Relaxed structures: I4/mmm In(101) on Cmcm CaAg(001)

12 cells of In(101) on 5 of CaAg(001), with [13-1] along [010]; the film is strained by −0.1% and −1.8% in the plane and +1.7% along its normal. The learned potential PET-MAD placed the film on the substrate, for up to three pairs of terminations. DFT then relaxed up to 6 Å on each side of the interface, with the rest of the substrate held and the rest of the film rigid, and the same atoms of each slab alone.

The strained slab of I4/mmm In(101) alone (In60), relaxed in r2SCAN+rVV10:
60
Lattice="0 11.2761 0 -9.9486 5.638 0 0 0 24" pbc="T T F"
In -3.624 3.191 6.381
In -0.308 3.191 6.381
In -8.598 6.01 6.381
In -5.282 6.01 6.381
In -1.966 6.01 6.381
In -6.94 8.829 6.381
In -3.624 8.829 6.381
In -0.308 8.829 6.381
In -8.598 11.648 6.381
In -5.282 11.648 6.381
In -1.966 11.648 6.381
In -6.94 14.467 6.381
In -0.295 1.292 9.194
In -5.269 4.111 9.194
In -1.953 4.111 9.194
In -6.928 6.93 9.194
In -3.611 6.93 9.194
In -0.295 6.93 9.194
In -8.586 9.749 9.194
In -5.269 9.749 9.194
In -1.953 9.749 9.194
In -6.928 12.569 9.194
In -3.611 12.569 9.194
In -8.586 15.387 9.194
In -2.017 2.192 11.98
In -6.991 5.011 11.98
In -3.675 5.011 11.98
In -0.359 5.011 11.98
In -8.649 7.83 11.98
In -5.333 7.83 11.98
In -2.017 7.83 11.98
In -6.991 10.649 11.98
In -3.675 10.649 11.98
In -0.359 10.649 11.98
In -8.649 13.468 11.98
In -5.333 13.468 11.98
In -3.698 3.124 14.665
In -0.382 3.124 14.665
In -8.673 5.943 14.665
In -5.356 5.943 14.665
In -2.04 5.943 14.665
In -7.015 8.762 14.665
In -3.698 8.762 14.665
In -0.382 8.762 14.665
In -8.673 11.581 14.665
In -5.356 11.581 14.665
In -2.04 11.581 14.665
In -7.015 14.4 14.665
In -0.404 1.224 17.399
In -5.378 4.043 17.399
In -2.062 4.043 17.399
In -7.036 6.862 17.399
In -3.72 6.862 17.399
In -0.404 6.862 17.399
In -8.694 9.681 17.399
In -5.378 9.681 17.399
In -2.062 9.681 17.399
In -7.036 12.5 17.399
In -3.72 12.5 17.399
In -8.694 15.319 17.399
